Relaxed structures from a DFT study of one Ni atom on free-standing monolayer 1H-WSe2 with O in place of one Se of the upper face

They can include metastable forms and reference structures, such as a clean host or a free molecule. Learned potentials proposed many of the starting structures, and made any amorphous part.

A slab (NiOSe53W27, net moment 2 μB), relaxed in r2SCAN+rVV10:
82
Lattice="14.8463 8.5715 0 -14.8463 8.5715 0 0 0 17" pbc="T T F"
Se -0.002 17.138 6.417
Se -1.662 2.853 6.586
Se 1.66 2.853 6.586
Se 4.953 2.858 6.629
Se -9.896 5.713 6.625
Se -6.598 5.716 6.64
Se -3.301 5.712 6.636
Se -0.001 5.723 6.619
Se 3.299 5.713 6.635
Se 6.596 5.716 6.639
Se 9.894 5.713 6.625
Se -11.552 8.584 6.598
Se -8.252 8.577 6.636
Se -4.949 8.573 6.647
Se -1.65 8.575 6.648
Se 1.648 8.576 6.648
Se 4.947 8.574 6.647
Se 8.25 8.577 6.637
Se 11.55 8.584 6.598
Se -6.595 11.429 6.644
Se -3.289 11.434 6.649
Se -0.001 11.425 6.648
Se 3.287 11.435 6.65
Se 6.593 11.43 6.644
Se 9.892 11.43 6.63
Se -1.637 14.277 6.615
Se 1.635 14.277 6.615
W -1.565 0.917 8.198
W 1.563 0.916 8.197
W -0.001 15.35 8.198
W -6.597 3.809 8.304
W -3.289 3.791 8.287
W -0.001 3.79 8.254
W 3.288 3.792 8.286
W 6.596 3.81 8.304
W -11.558 6.681 8.27
W -8.254 6.671 8.298
W -4.947 6.662 8.307
W -1.648 6.657 8.3
W 1.646 6.658 8.3
W 4.945 6.663 8.307
W 8.252 6.671 8.298
W 11.557 6.681 8.27
W -9.919 9.528 8.291
W -6.605 9.525 8.309
W -3.3 9.525 8.313
W -0.001 9.525 8.318
W 3.298 9.526 8.313
W 6.603 9.525 8.309
W 9.917 9.527 8.292
W -4.944 12.391 8.306
W -1.632 12.388 8.314
W 1.629 12.389 8.315
W 4.942 12.391 8.307
O -0.001 0.047 9.287
Se -1.61 2.784 9.916
Se 1.609 2.784 9.915
Se -0.001 5.678 9.95
Se -11.643 8.586 9.919
Se 11.641 8.586 9.919
Se -4.934 2.851 9.961
Se 4.932 2.852 9.96
Se -9.913 5.735 9.956
Se -6.603 5.716 9.968
Se -3.29 5.691 9.963
Se 3.289 5.691 9.963
Se 6.601 5.716 9.968
Se 9.911 5.735 9.956
Se -8.274 8.576 9.965
Se -4.953 8.568 9.975
Se -1.652 8.56 9.975
Se 1.649 8.56 9.975
Se 4.951 8.569 9.974
Se 8.271 8.575 9.965
Se -6.598 11.434 9.971
Se -3.294 11.437 9.974
Se -0.001 11.435 9.989
Se 3.292 11.438 9.975
Se 6.596 11.434 9.971
Se -1.695 14.313 10.011
Se 1.691 14.315 10.012
Ni -0.004 15.647 10.583

A slab (NiOSe53W27, net moment 2 μB), relaxed in r2SCAN+rVV10:
82
Lattice="14.8463 8.5715 0 -14.8463 8.5715 0 0 0 17" pbc="T T F"
Se 14.842 8.57 6.252
Se -1.662 2.838 6.448
Se 1.661 2.846 6.434
Se -11.552 8.587 6.434
Se 1.626 14.286 6.449
Se 4.959 2.863 6.473
Se -6.598 5.716 6.483
Se -3.301 5.704 6.483
Se -0.002 5.719 6.459
Se 3.3 5.71 6.477
Se 6.603 5.719 6.499
Se 9.909 5.722 6.527
Se -8.252 8.575 6.477
Se -4.946 8.573 6.496
Se -1.657 8.572 6.49
Se 1.651 8.572 6.484
Se 4.951 8.574 6.496
Se 8.252 8.572 6.501
Se 11.551 8.565 6.501
Se -6.592 11.431 6.499
Se -3.297 11.433 6.501
Se -0.007 11.426 6.484
Se 3.289 11.433 6.484
Se 6.595 11.423 6.491
Se 9.891 11.425 6.484
Se -1.654 14.294 6.501
Se 4.951 14.282 6.459
W 1.556 0.899 8.043
W -1.527 0.902 8.066
W -3.292 3.788 8.141
W 0.004 3.793 8.1
W 3.291 3.789 8.129
W -11.56 6.68 8.1
W -8.26 6.669 8.139
W -1.647 6.654 8.143
W 1.645 6.656 8.139
W -9.92 9.528 8.129
W 1.634 12.399 8.141
W 4.939 12.391 8.144
W 0.016 15.371 8.067
W -6.602 3.814 8.151
W 6.595 3.808 8.158
W -4.947 6.66 8.153
W 4.938 6.662 8.155
W 8.241 6.681 8.174
W 11.561 6.675 8.175
W -6.608 9.517 8.155
W -3.298 9.527 8.166
W 0.002 9.519 8.151
W 3.294 9.529 8.154
W 6.601 9.524 8.167
W 9.898 9.536 8.159
W -4.941 12.369 8.174
W -1.64 12.377 8.159
O 0.021 0.013 9.099
Se -1.595 2.795 9.768
Se 1.613 2.775 9.758
Se 4.928 2.845 9.806
Se -4.947 2.87 9.817
Se -9.927 5.734 9.794
Se -6.61 5.721 9.813
Se -3.289 5.692 9.811
Se 0.002 5.68 9.793
Se 3.281 5.687 9.807
Se 6.578 5.714 9.826
Se -11.637 8.582 9.758
Se -8.281 8.57 9.807
Se -4.954 8.564 9.822
Se -1.644 8.557 9.817
Se 1.648 8.559 9.813
Se 4.939 8.572 9.822
Se 8.262 8.583 9.839
Se 11.641 8.694 9.839
Se -6.61 11.412 9.826
Se -3.283 11.436 9.839
Se 0.011 11.425 9.817
Se 3.285 11.45 9.811
Se 6.588 11.442 9.817
Se -1.498 14.308 9.84
Se 1.622 14.365 9.769
Se 9.82 5.67 9.893
Ni 11.578 6.686 10.748

A slab (NiOSe53W27, net moment 2 μB), relaxed in r2SCAN+rVV10:
82
Lattice="14.8463 8.5715 0 -14.8463 8.5715 0 0 0 17" pbc="T T F"
Se -0.001 17.123 6.251
Se -11.559 8.568 6.448
Se 11.557 8.568 6.448
Se -1.635 14.258 6.433
Se 1.633 14.258 6.433
Se -1.642 2.833 6.501
Se 1.64 2.833 6.501
Se -6.596 5.696 6.49
Se -3.298 5.686 6.501
Se -0.001 5.677 6.527
Se 3.296 5.686 6.501
Se 6.593 5.696 6.49
Se -4.951 8.544 6.496
Se -1.652 8.541 6.499
Se 1.65 8.541 6.499
Se 4.948 8.544 6.496
Se -8.257 8.555 6.483
Se 8.255 8.555 6.483
Se -9.899 11.412 6.483
Se -6.599 11.403 6.483
Se -3.296 11.406 6.476
Se -0.001 11.393 6.472
Se 3.293 11.406 6.476
Se 6.596 11.403 6.483
Se 9.897 11.412 6.483
Se -4.955 14.262 6.459
Se 4.952 14.262 6.459
W -0.001 15.321 8.042
W -8.262 6.647 8.143
W 8.26 6.647 8.143
W -13.304 9.419 8.066
W 13.302 9.419 8.066
W -9.921 9.505 8.141
W 9.919 9.505 8.141
W -4.942 12.366 8.138
W -1.636 12.374 8.129
W 1.634 12.374 8.129
W 4.94 12.366 8.138
W -3.283 15.219 8.1
W 3.281 15.219 8.1
W -3.31 3.779 8.159
W -0.001 3.77 8.175
W 3.307 3.779 8.159
W -4.949 6.64 8.166
W -1.666 6.641 8.174
W 1.664 6.641 8.174
W 4.946 6.64 8.166
W -6.606 9.502 8.153
W -3.302 9.512 8.155
W -0.001 9.504 8.158
W 3.299 9.512 8.155
W 6.604 9.502 8.153
W -8.244 12.358 8.15
W 8.242 12.358 8.15
O -0.001 17.094 9.099
Se -1.709 2.69 9.839
Se 1.707 2.69 9.839
Se -6.616 5.693 9.817
Se -3.303 5.673 9.838
Se 3.301 5.673 9.838
Se 6.613 5.693 9.817
Se -11.63 8.532 9.768
Se -8.274 8.55 9.81
Se 8.272 8.55 9.81
Se 11.628 8.532 9.768
Se -4.954 8.555 9.821
Se -1.66 8.566 9.825
Se 1.658 8.566 9.825
Se 4.952 8.555 9.821
Se -9.889 11.396 9.817
Se -6.589 11.412 9.812
Se -3.286 11.434 9.806
Se -0.001 11.429 9.806
Se 3.283 11.434 9.806
Se 6.586 11.412 9.812
Se 9.887 11.396 9.817
Se -4.918 14.277 9.793
Se -1.598 14.334 9.758
Se 1.595 14.334 9.758
Se 4.916 14.277 9.793
Se -0.001 5.78 9.893
Ni -0.001 3.749 10.748

A slab (NiOSe53W27, net moment 2 μB), relaxed in r2SCAN+rVV10:
82
Lattice="14.8463 8.5715 0 -14.8463 8.5715 0 0 0 17" pbc="T T F"
Ni -0.001 15.185 6.286
Se -0.001 0.129 7.011
Se -1.744 14.22 7.238
Se 1.742 14.22 7.238
Se -1.672 2.867 7.318
Se 1.67 2.867 7.318
Se -9.868 5.711 7.342
Se 9.866 5.711 7.342
Se -11.54 8.597 7.295
Se 11.537 8.596 7.295
Se -0.001 11.406 7.336
Se -4.959 2.868 7.361
Se 4.957 2.868 7.361
Se -6.593 5.717 7.38
Se -3.303 5.714 7.375
Se -0.001 5.721 7.354
Se 3.301 5.714 7.375
Se 6.59 5.717 7.38
Se -8.245 8.576 7.37
Se -4.952 8.566 7.386
Se -1.656 8.563 7.377
Se 1.654 8.563 7.377
Se 4.95 8.567 7.386
Se 8.243 8.575 7.37
Se -6.602 11.425 7.377
Se -3.309 11.408 7.363
Se 3.306 11.408 7.362
Se 6.599 11.425 7.377
W -0.001 15.361 8.843
W -13.288 9.467 8.896
W 13.286 9.466 8.896
W -6.599 3.81 9.042
W -3.296 3.792 9.023
W -0.001 3.787 8.984
W 3.294 3.792 9.023
W 6.597 3.81 9.042
W -11.551 6.693 8.96
W -8.254 6.67 9.034
W -1.647 6.654 9.038
W 1.645 6.653 9.038
W 8.252 6.67 9.034
W 11.549 6.693 8.96
W -9.921 9.53 9.01
W -6.604 9.524 9.047
W -3.3 9.523 9.046
W -0.001 9.524 9.031
W 3.298 9.523 9.045
W 6.602 9.524 9.047
W 9.919 9.53 9.01
W -4.942 12.39 9.026
W -1.632 12.379 8.996
W 1.629 12.38 8.996
W 4.94 12.39 9.026
W -4.946 6.661 9.051
W 4.944 6.662 9.051
O -0.001 17.125 9.897
Se -1.608 2.759 10.635
Se 1.606 2.759 10.635
Se -11.652 8.577 10.623
Se 11.65 8.577 10.623
Se -1.576 14.382 10.577
Se 1.574 14.382 10.577
Se -9.941 5.738 10.674
Se -6.608 5.715 10.709
Se -3.288 5.687 10.705
Se -0.001 5.668 10.687
Se 3.285 5.687 10.705
Se 6.606 5.715 10.709
Se 9.938 5.738 10.673
Se -8.282 8.577 10.696
Se -4.951 8.572 10.714
Se -1.644 8.566 10.704
Se 1.642 8.566 10.704
Se 4.948 8.573 10.714
Se 8.28 8.577 10.696
Se -9.914 11.415 10.695
Se -6.59 11.438 10.704
Se 6.587 11.438 10.704
Se 9.912 11.415 10.694
Se -3.278 11.457 10.689
Se -0.001 11.452 10.679
Se 3.275 11.457 10.689

A slab (NiOSe53W27, net moment 2 μB), relaxed in r2SCAN+rVV10:
82
Lattice="14.8463 8.5715 0 -14.8463 8.5715 0 0 0 17" pbc="T T F"
Ni -0.001 1.886 6.619
Se -0.001 16.882 6.575
Se -1.861 2.951 6.841
Se 1.859 2.951 6.841
Se -11.498 8.559 6.948
Se 11.496 8.559 6.948
Se -0.001 5.775 6.98
Se -1.656 14.231 7.007
Se 1.654 14.231 7.007
Se -6.608 5.721 7.086
Se 6.605 5.721 7.086
Se -3.336 5.752 7.055
Se 3.334 5.752 7.055
Se -8.234 8.572 7.073
Se -4.957 8.582 7.095
Se -1.66 8.589 7.075
Se 1.657 8.589 7.075
Se 4.954 8.582 7.095
Se 8.231 8.572 7.073
Se -9.838 11.44 7.05
Se -6.586 11.428 7.09
Se -3.302 11.42 7.081
Se -0.001 11.412 7.066
Se 3.299 11.42 7.081
Se 6.584 11.428 7.09
Se 9.835 11.44 7.05
Se -4.967 14.27 7.052
Se 4.965 14.27 7.052
W -0.001 3.821 8.549
W -13.26 9.449 8.48
W 13.257 9.449 8.48
W -0.001 15.328 8.573
W -3.333 3.812 8.689
W 3.331 3.812 8.689
W -11.564 6.678 8.661
W -8.263 6.671 8.74
W -1.648 6.66 8.706
W 1.646 6.66 8.706
W 8.261 6.671 8.74
W 11.562 6.678 8.661
W -9.92 9.525 8.697
W -0.001 9.523 8.743
W 9.917 9.525 8.697
W -8.234 12.386 8.749
W -4.937 12.388 8.747
W -1.638 12.383 8.725
W 1.636 12.383 8.725
W 4.935 12.388 8.747
W 8.232 12.386 8.749
W -4.959 6.673 8.752
W 4.956 6.673 8.752
W -6.605 9.529 8.759
W -3.301 9.528 8.756
W 3.298 9.528 8.756
W 6.603 9.529 8.759
O -0.001 0.016 9.486
Se -1.589 2.754 10.192
Se 1.587 2.754 10.192
Se -0.001 5.643 10.327
Se -11.674 8.59 10.292
Se 11.672 8.59 10.292
Se -1.588 14.378 10.318
Se 1.586 14.378 10.318
Se -4.93 2.845 10.382
Se 4.927 2.845 10.382
Se -9.949 5.746 10.383
Se -6.614 5.721 10.417
Se -3.283 5.687 10.383
Se 3.28 5.687 10.383
Se 6.612 5.721 10.417
Se 9.947 5.746 10.383
Se -1.644 8.547 10.401
Se 1.642 8.547 10.401
Se -8.294 8.581 10.399
Se -4.953 8.573 10.425
Se 4.951 8.573 10.425
Se 8.292 8.581 10.399
Se -6.59 11.439 10.421
Se -0.001 11.441 10.405
Se 6.587 11.439 10.421
Se -3.279 11.45 10.414
Se 3.277 11.45 10.414

A slab (NiOSe53W27, net moment 2 μB), relaxed in r2SCAN+rVV10:
82
Lattice="14.8463 8.5715 0 -14.8463 8.5715 0 0 0 17" pbc="T T F"
Se 14.826 8.561 6.636
Se -1.647 2.849 6.827
Se -3.292 5.709 6.839
Se 9.881 5.705 6.826
Se 3.303 5.76 6.843
Se -8.207 8.553 6.843
Se -1.647 8.569 6.836
Se 8.245 8.572 6.833
Se 11.535 8.58 6.793
Se -3.3 11.427 6.833
Se -0.004 11.427 6.822
Se 3.297 11.439 6.839
Se 6.597 11.433 6.836
Se 9.893 11.428 6.822
Se -1.649 14.273 6.793
Se 1.644 14.294 6.827
Se -9.898 5.73 6.864
Se -6.593 5.713 6.855
Se 0.013 5.707 6.864
Se 6.586 5.706 6.881
Se -4.94 8.571 6.861
Se 1.651 8.578 6.855
Se 4.952 8.58 6.861
Se -6.612 11.423 6.881
Se 1.681 2.839 7.003
Se 4.932 2.848 7.029
Se -11.548 8.609 7.004
W 13.245 9.448 8.425
W -0.041 15.319 8.425
W -3.306 3.787 8.493
W -0.047 3.813 8.534
W -8.226 6.665 8.54
W -4.931 6.654 8.515
W -1.648 6.671 8.509
W 1.659 6.688 8.54
W 4.938 6.693 8.548
W 8.256 6.682 8.511
W 11.553 6.671 8.461
W -6.581 9.502 8.548
W -3.281 9.531 8.509
W -0.008 9.537 8.503
W 3.297 9.547 8.515
W 6.613 9.537 8.509
W 9.909 9.524 8.487
W -4.933 12.381 8.511
W -1.644 12.392 8.487
W 1.626 12.388 8.493
W 4.953 12.381 8.509
W 8.254 12.369 8.503
W 3.278 15.197 8.534
W 1.389 0.803 8.559
W 6.641 3.834 8.573
W 3.287 4.017 8.644
W -9.724 9.411 8.643
Ni 3.244 1.874 9.502
O 14.709 8.493 9.53
Se -1.678 2.765 10.145
Se 11.601 8.561 10.131
Se -1.632 14.339 10.131
Se 1.556 14.308 10.145
Se -6.57 5.683 10.182
Se -3.285 5.687 10.172
Se -0.023 5.73 10.187
Se 9.926 5.732 10.157
Se 6.625 5.762 10.207
Se -4.902 8.559 10.186
Se -1.643 8.577 10.176
Se 1.636 8.613 10.182
Se 4.96 8.619 10.186
Se 8.273 8.586 10.171
Se -6.544 11.429 10.207
Se -3.274 11.445 10.17
Se -0.012 11.444 10.164
Se 6.606 11.433 10.176
Se 9.904 11.412 10.164
Se 3.282 11.455 10.172
Se 4.951 14.259 10.187
Se 3.292 5.855 10.294
Se -8.13 8.496 10.294
Se 1.425 2.877 10.364
Se 5.079 2.933 10.358
Se -11.643 8.368 10.364

A slab (NiOSe53W27), relaxed in r2SCAN+rVV10:
82
Lattice="14.8463 8.5715 0 -14.8463 8.5715 0 0 0 17" pbc="T T F"
Se -0.201 17.012 6.637
Se -1.913 14.115 6.722
Se -1.589 2.817 6.948
Se 1.713 3.011 6.943
Se -9.747 5.682 6.862
Se 9.771 5.685 6.905
Se 3.33 5.862 6.922
Se -11.408 8.581 6.908
Se -8.171 8.574 6.945
Se 8.221 8.6 6.939
Se 11.445 8.552 6.874
Se -3.359 11.362 6.934
Se -0.007 11.461 6.922
Se 3.299 11.51 6.946
Se 1.614 14.423 6.932
Se -4.918 2.872 6.952
Se 4.99 2.929 6.971
Se -6.53 5.72 6.976
Se -3.249 5.692 6.97
Se 0.03 5.772 6.951
Se 6.565 5.761 6.952
Se -4.923 8.542 6.964
Se -1.637 8.58 6.954
Se 1.659 8.643 6.959
Se 4.952 8.66 6.953
Se -6.614 11.413 6.958
Se 6.637 11.452 6.962
W -13.367 8.083 8.445
W -0.477 15.107 8.422
W 11.447 6.608 8.531
W 13.163 9.375 8.502
Ni 2.532 1.624 8.606
W -6.554 3.816 8.633
W -3.243 3.766 8.619
W 0.029 3.872 8.61
W 6.617 3.857 8.627
W 3.362 4.027 8.623
W -11.259 6.597 8.579
W -8.197 6.671 8.632
W -4.888 6.654 8.642
W -1.615 6.685 8.628
W 1.68 6.74 8.624
W 8.208 6.698 8.607
W 4.947 6.77 8.627
W -6.561 9.507 8.638
W -3.296 9.502 8.627
W 9.886 9.525 8.598
W -9.757 9.554 8.625
W -0.007 9.58 8.611
W 3.305 9.615 8.62
W 6.61 9.564 8.626
W -4.979 12.373 8.602
W -1.717 12.372 8.566
W 4.985 12.428 8.618
W 1.616 12.465 8.577
O -0.262 16.889 9.51
Se 1.535 14.521 10.104
Se -1.546 2.709 10.215
Se 11.551 8.517 10.226
Se -11.539 8.596 10.235
Se -0.014 11.51 10.248
Se -4.9 2.84 10.285
Se 4.987 2.928 10.284
Se 1.701 3.007 10.282
Se -6.54 5.714 10.301
Se -3.234 5.671 10.295
Se 9.839 5.715 10.256
Se 0.031 5.757 10.291
Se 6.586 5.769 10.29
Se 3.329 5.859 10.329
Se -8.191 8.575 10.325
Se -4.913 8.555 10.312
Se -1.625 8.593 10.293
Se 8.254 8.593 10.286
Se 1.652 8.655 10.28
Se 4.949 8.666 10.299
Se -6.593 11.437 10.289
Se -3.324 11.417 10.268
Se 3.265 11.54 10.265
Se 6.626 11.454 10.293
Se -1.813 14.246 10.291
Se -9.801 5.701 10.363

A slab (NiOSe53W27, net moment 2 μB), relaxed in r2SCAN+rVV10:
82
Lattice="14.8463 8.5715 0 -14.8463 8.5715 0 0 0 17" pbc="T T F"
Se 14.699 8.487 6.645
Se 1.481 2.949 6.733
Se -11.552 8.381 6.733
Se 5.125 2.959 6.793
Se -1.718 2.844 6.925
Se 3.304 5.874 6.887
Se -8.107 8.496 6.887
Se 11.492 8.568 6.946
Se -1.681 14.241 6.946
Se 1.603 14.234 6.924
Se -6.563 5.684 7.009
Se -3.296 5.709 7.006
Se 9.885 5.707 6.99
Se -0.021 5.771 6.961
Se 6.619 5.766 6.987
Se -4.902 8.558 7.017
Se -1.648 8.583 7.016
Se 1.641 8.618 7.009
Se 4.96 8.619 7.017
Se 8.245 8.586 7.011
Se -6.543 11.421 6.987
Se -3.288 11.419 7.011
Se -0.013 11.418 7.001
Se 3.296 11.434 7.006
Se 6.609 11.425 7.016
Se 9.882 11.424 7.001
Se 4.987 14.24 6.961
Ni 3.291 1.901 7.585
W 1.394 0.806 8.367
W 3.288 4.013 8.508
W -9.728 9.413 8.508
W 13.253 9.442 8.517
W -0.043 15.329 8.517
W -0.046 3.813 8.559
W 6.645 3.836 8.616
W -8.226 6.666 8.638
W 1.659 6.686 8.638
W 11.55 6.669 8.623
W 3.279 15.198 8.558
W -3.301 3.782 8.652
W -4.93 6.653 8.681
W -1.647 6.669 8.667
W 4.936 6.692 8.65
W 8.257 6.683 8.67
W -6.583 9.501 8.65
W -3.281 9.53 8.691
W -0.008 9.537 8.685
W 3.296 9.548 8.681
W 6.612 9.537 8.691
W 9.906 9.526 8.666
W -4.931 12.381 8.67
W -1.643 12.388 8.666
W 1.625 12.394 8.652
W 4.952 12.383 8.667
W 8.255 12.368 8.685
O 14.778 8.532 9.565
Se 1.63 2.762 10.079
Se 4.914 2.838 10.133
Se -11.64 8.603 10.079
Se -1.594 2.758 10.242
Se 1.591 14.384 10.242
Se -4.927 2.845 10.343
Se -6.601 5.712 10.335
Se -3.277 5.681 10.337
Se 0.012 5.663 10.285
Se 3.288 5.734 10.335
Se 6.594 5.707 10.311
Se 9.923 5.729 10.323
Se -9.936 5.752 10.284
Se -8.237 8.553 10.335
Se -4.942 8.568 10.341
Se 1.646 8.571 10.335
Se 4.949 8.58 10.341
Se 8.272 8.574 10.35
Se 11.638 8.575 10.276
Se -6.607 11.429 10.311
Se -3.285 11.449 10.35
Se 0 11.455 10.343
Se 3.281 11.465 10.336
Se -1.602 14.364 10.276
Se -1.641 8.561 10.355
Se 6.593 11.442 10.355

A slab (NiOSe53W27, net moment 2 μB), relaxed in r2SCAN+rVV10:
82
Lattice="14.8463 8.5715 0 -14.8463 8.5715 0 0 0 17" pbc="T T F"
Se 11.436 8.532 6.7
Se -4.975 2.874 6.785
Se -1.677 2.941 6.804
Se -6.594 5.731 6.791
Se -3.306 5.743 6.83
Se 6.572 5.7 6.829
Se -11.488 8.55 6.769
Se 4.909 8.544 6.82
Se -8.227 8.583 6.815
Se -4.932 8.601 6.824
Se 8.188 8.551 6.784
Se -6.594 11.442 6.828
Se -0.014 11.44 6.848
Se 3.279 11.413 6.81
Se 6.575 11.415 6.786
Se -3.278 11.459 6.847
Se -4.946 14.283 6.832
Se 1.641 14.293 6.829
Se 4.963 14.27 6.794
Se -0.049 0.06 6.871
Se 4.931 2.857 6.852
Se -0.008 5.695 6.874
Se 3.266 5.676 6.864
Se -1.649 8.578 6.851
Se 1.625 8.552 6.854
Se -1.596 14.336 6.859
Se 1.621 2.791 6.96
W 9.84 9.51 8.434
W 12.949 9.613 8.388
W 8.219 12.387 8.447
W -3.339 3.823 8.471
W 3.301 3.785 8.543
W -11.506 6.664 8.472
W -8.237 6.662 8.464
W -4.962 6.688 8.48
W -1.653 6.675 8.522
W 1.632 6.654 8.536
W 4.928 6.652 8.504
W 8.227 6.668 8.477
W 11.545 6.717 8.48
W -13.056 9.349 8.545
W -9.883 9.497 8.493
W -6.585 9.537 8.489
W -3.293 9.547 8.508
W -0.009 9.534 8.517
W 3.285 9.519 8.493
W 6.568 9.515 8.464
W -8.247 12.374 8.502
W -4.945 12.389 8.501
W -1.64 12.428 8.519
W 1.66 12.378 8.493
W 4.942 12.365 8.462
W 0.079 15.302 8.523
W -0.053 3.843 8.6
Ni -0.207 1.379 9.823
O 0.473 16.86 9.759
Se -6.607 5.707 10.133
Se 9.899 5.739 10.143
Se -8.219 8.556 10.146
Se 8.214 8.575 10.13
Se 11.471 8.6 10.133
Se 6.587 11.422 10.124
Se 9.839 11.421 10.107
Se 4.974 14.26 10.13
Se 1.681 2.801 10.245
Se -3.34 5.727 10.153
Se 3.296 5.703 10.195
Se 6.596 5.713 10.16
Se -0.018 5.751 10.231
Se -11.439 8.493 10.221
Se -4.948 8.584 10.16
Se -1.659 8.589 10.183
Se 1.646 8.582 10.179
Se 4.937 8.569 10.153
Se -9.875 11.403 10.176
Se -6.591 11.433 10.166
Se 3.307 11.426 10.152
Se -3.29 11.462 10.176
Se 0.005 11.454 10.172
Se 1.699 14.277 10.162
Se -1.607 14.388 10.164
Se -1.784 2.948 10.3

A slab (NiOSe53W27, net moment 2 μB), relaxed in r2SCAN+rVV10:
82
Lattice="14.8463 8.5715 0 -14.8463 8.5715 0 0 0 17" pbc="T T F"
Se -0.001 16.951 6.577
Se -1.903 2.936 6.775
Se 1.902 2.936 6.775
Se -0.001 5.873 6.913
Se -11.422 8.505 6.907
Se 11.419 8.505 6.907
Se -3.335 5.765 7.034
Se 3.333 5.765 7.034
Se -9.825 11.427 7.038
Se 9.822 11.427 7.038
Se -1.662 14.235 6.99
Se 1.66 14.235 6.99
Se -4.985 14.252 7.05
Se 4.983 14.252 7.05
Se -6.601 5.714 7.082
Se 6.599 5.714 7.082
Se -8.213 8.561 7.072
Se -4.954 8.585 7.087
Se -1.667 8.617 7.064
Se 1.665 8.617 7.064
Se 4.951 8.585 7.087
Se 8.21 8.561 7.072
Se -6.588 11.42 7.086
Se -3.309 11.427 7.073
Se -0.001 11.423 7.054
Se 3.306 11.427 7.073
Se 6.585 11.42 7.086
Ni 0 1.95 7.345
W -13.148 9.358 8.446
W 13.146 9.358 8.446
W -0.001 3.978 8.491
W -0.001 15.327 8.548
W -3.343 3.82 8.651
W 3.341 3.82 8.651
W -11.545 6.669 8.655
W -8.252 6.662 8.739
W -4.95 6.676 8.742
W -1.639 6.679 8.685
W 1.637 6.679 8.685
W 4.948 6.676 8.742
W 8.25 6.662 8.739
W 11.542 6.669 8.655
W -9.912 9.506 8.689
W -0.001 9.539 8.731
W 9.909 9.506 8.689
W -8.235 12.375 8.745
W -4.945 12.38 8.746
W -1.642 12.389 8.713
W 1.64 12.389 8.713
W 4.942 12.38 8.747
W 8.233 12.375 8.745
W -6.596 9.526 8.758
W -3.306 9.539 8.751
W 3.303 9.539 8.75
W 6.594 9.526 8.758
O -0.002 17.127 9.453
Se -1.577 2.76 10.106
Se 1.575 2.76 10.106
Se -0.001 5.696 10.348
Se -11.637 8.569 10.321
Se 11.635 8.569 10.321
Se -1.583 14.383 10.301
Se 1.581 14.383 10.301
Se -4.913 2.843 10.363
Se 4.911 2.843 10.363
Se -6.6 5.714 10.411
Se -3.272 5.681 10.358
Se 3.269 5.681 10.358
Se 6.598 5.714 10.411
Se -8.284 8.575 10.396
Se -4.945 8.57 10.423
Se -1.645 8.56 10.388
Se 1.643 8.561 10.388
Se 4.943 8.57 10.423
Se 8.281 8.575 10.396
Se -6.595 11.433 10.423
Se 6.593 11.433 10.423
Se -3.278 11.456 10.41
Se -0.001 11.451 10.393
Se 3.275 11.456 10.41
Se -4.911 14.306 10.383
Se 4.909 14.306 10.383

A slab (NiOSe53W27, net moment 2 μB), relaxed in r2SCAN+rVV10:
82
Lattice="14.8463 8.5715 0 -14.8463 8.5715 0 0 0 17" pbc="T T F"
Se 0.224 0.131 6.574
Ni 13.212 7.628 6.616
Se 11.36 8.708 6.841
Se -1.627 14.056 6.841
Se -1.665 2.908 6.948
Se 1.685 14.248 6.949
Se 1.693 2.889 7.007
Se 9.843 5.683 6.979
Se -11.498 8.594 7.007
Se -4.991 2.905 7.051
Se 4.963 2.866 7.067
Se -9.876 5.707 7.053
Se -6.606 5.726 7.091
Se -3.308 5.728 7.074
Se 0.004 5.737 7.053
Se 3.305 5.72 7.082
Se 6.578 5.713 7.076
Se -8.241 8.575 7.082
Se -4.955 8.561 7.096
Se -1.652 8.561 7.087
Se 1.656 8.56 7.091
Se 4.936 8.572 7.096
Se 8.196 8.584 7.056
Se -6.61 11.412 7.076
Se -3.315 11.379 7.056
Se 0.02 11.369 7.051
Se 3.306 11.415 7.073
Se 6.587 11.432 7.087
W -1.554 0.938 8.479
W 11.536 6.66 8.548
W 0.034 15.33 8.479
W 1.57 0.907 8.573
W -3.291 3.791 8.698
W -0.003 3.79 8.661
W 3.303 3.797 8.726
W 6.598 3.81 8.744
W -8.262 6.674 8.748
W -1.647 6.653 8.741
W 1.649 6.652 8.748
W 8.255 6.668 8.706
W -9.907 9.534 8.726
W 9.878 9.551 8.689
W -4.945 12.388 8.707
W -1.636 12.351 8.689
W 1.637 12.398 8.698
W 4.937 12.391 8.741
W 3.28 15.246 8.661
W -6.611 3.821 8.75
W -4.951 6.66 8.76
W 4.944 6.665 8.758
W -6.603 9.522 8.758
W -3.301 9.513 8.753
W 0.002 9.508 8.751
W 3.291 9.526 8.76
W 6.588 9.529 8.753
O 14.831 8.564 9.486
Se 11.667 8.57 10.19
Se -1.592 14.392 10.191
Se -1.604 2.738 10.292
Se 1.6 2.756 10.318
Se 9.959 5.751 10.327
Se -11.66 8.58 10.318
Se 1.569 14.386 10.292
Se -4.929 2.845 10.383
Se 4.938 2.851 10.406
Se -6.614 5.718 10.423
Se -3.286 5.67 10.4
Se -0.003 5.654 10.384
Se 3.29 5.685 10.415
Se 6.623 5.721 10.401
Se -8.278 8.579 10.414
Se -4.95 8.568 10.426
Se -1.649 8.556 10.418
Se 1.645 8.557 10.422
Se 4.945 8.573 10.426
Se 8.28 8.57 10.383
Se -6.581 11.447 10.402
Se 6.584 11.438 10.418
Se -3.285 11.458 10.383
Se 0 11.453 10.383
Se 3.267 11.463 10.399
Se 4.894 14.314 10.383
